Relaxed structures: Cs4Na4PoTe3

In Cs4Na4PoTe3, every Na atom was replaced by Li or In. Each began in the structure of Cs4Na4PoTe3, and the atoms and the lattice relaxed within its symmetry.

Cs4Na4PoTe3 (I4mm), relaxed in r2SCAN (our DFT code):
{"group": "I4mm", "cell": {"a": 7.578, "c": 17.274}, "sites": [["Cs", "2a", 0, 0, 0.0802], ["Cs", "2a", 0, 0, 0.5782], ["Cs", "4b", 0, 0.5, 0.4224], ["Na", "8c", 0.2476, 0.2476, 0.2489], ["Po", "2a", 0, 0, 0.8511], ["Te", "2a", 0, 0, 0.3488], ["Te", "4b", 0, 0.5, 0.1505]]}

Cs4Na4PoTe3 (I4mm), relaxed in r2SCAN+rVV10 (our DFT code):
{"group": "I4mm", "cell": {"a": 7.502, "c": 17.119}, "sites": [["Cs", "2a", 0, 0, 0.0797], ["Cs", "2a", 0, 0, 0.5777], ["Cs", "4b", 0, 0.5, 0.4229], ["Na", "8c", 0.2476, 0.2476, 0.2489], ["Po", "2a", 0, 0, 0.8517], ["Te", "2a", 0, 0, 0.3496], ["Te", "4b", 0, 0.5, 0.1498]]}

Cs4Na4PoTe3 (I4mm), relaxed in vdW-DF-C09 (SIESTA):
{"group": "I4mm", "cell": {"a": 7.445, "c": 17.066}, "sites": [["Cs", "2a", 0, 0, 0.0795], ["Cs", "2a", 0, 0, 0.5779], ["Cs", "4b", 0, 0.5, 0.4228], ["Na", "8c", 0.2477, 0.2477, 0.249], ["Po", "2a", 0, 0, 0.8534], ["Te", "2a", 0, 0, 0.3516], ["Te", "4b", 0, 0.5, 0.1479]]}

Cs4Li4PoTe3 (I4mm), relaxed in PBEsol (our DFT code):
{"group": "I4mm", "cell": {"a": 7.088, "c": 16.459}, "sites": [["Cs", "2a", 0, 0, 0.0817], ["Cs", "2a", 0, 0, 0.5815], ["Cs", "4b", 0, 0.5, 0.42], ["Li", "8c", 0.2456, 0.2456, 0.2489], ["Po", "2a", 0, 0, 0.8391], ["Te", "2a", 0, 0, 0.3375], ["Te", "4b", 0, 0.5, 0.1624]]}

Cs4Li4PoTe3 (I4mm), relaxed in r2SCAN+rVV10 (our DFT code):
{"group": "I4mm", "cell": {"a": 7.136, "c": 16.549}, "sites": [["Cs", "2a", 0, 0, 0.0798], ["Cs", "2a", 0, 0, 0.5788], ["Cs", "4b", 0, 0.5, 0.4223], ["Li", "8c", 0.246, 0.246, 0.2489], ["Po", "2a", 0, 0, 0.8389], ["Te", "2a", 0, 0, 0.3373], ["Te", "4b", 0, 0.5, 0.1624]]}

Cs4Li4PoTe3 (I4mm), relaxed in vdW-DF-C09 (SIESTA):
{"group": "I4mm", "cell": {"a": 7.098, "c": 16.412}, "sites": [["Cs", "2a", 0, 0, 0.0809], ["Cs", "2a", 0, 0, 0.5804], ["Cs", "4b", 0, 0.5, 0.4208], ["Li", "8c", 0.246, 0.246, 0.249], ["Po", "2a", 0, 0, 0.8407], ["Te", "2a", 0, 0, 0.3394], ["Te", "4b", 0, 0.5, 0.1606]]}

Cs4In4PoTe3 (I4mm), relaxed in PBEsol (our DFT code):
{"group": "I4mm", "cell": {"a": 7.399, "c": 18.424}, "sites": [["Cs", "2a", 0, 0, 0.0684], ["Cs", "2a", 0, 0, 0.5996], ["Cs", "4b", 0, 0.5, 0.4168], ["In", "8c", 0.2122, 0.2122, 0.2483], ["Po", "2a", 0, 0, 0.8163], ["Te", "2a", 0, 0, 0.4047], ["Te", "4b", 0, 0.5, 0.1421]]}

Cs4In4PoTe3 (I4mm), relaxed in r2SCAN+rVV10 (our DFT code):
{"group": "I4mm", "cell": {"a": 7.454, "c": 18.419}, "sites": [["Cs", "2a", 0, 0, 0.0624], ["Cs", "2a", 0, 0, 0.602], ["Cs", "4b", 0, 0.5, 0.4183], ["In", "8c", 0.2123, 0.2123, 0.248], ["Po", "2a", 0, 0, 0.8199], ["Te", "2a", 0, 0, 0.4073], ["Te", "4b", 0, 0.5, 0.1401]]}

Cs4In4PoTe3 (I4mm), relaxed in vdW-DF-C09 (SIESTA):
{"group": "I4mm", "cell": {"a": 7.431, "c": 18.135}, "sites": [["Cs", "2a", 0, 0, 0.0628], ["Cs", "2a", 0, 0, 0.6024], ["Cs", "4b", 0, 0.5, 0.419], ["In", "8c", 0.2139, 0.2139, 0.2482], ["Po", "2a", 0, 0, 0.8257], ["Te", "2a", 0, 0, 0.4052], ["Te", "4b", 0, 0.5, 0.1366]]}
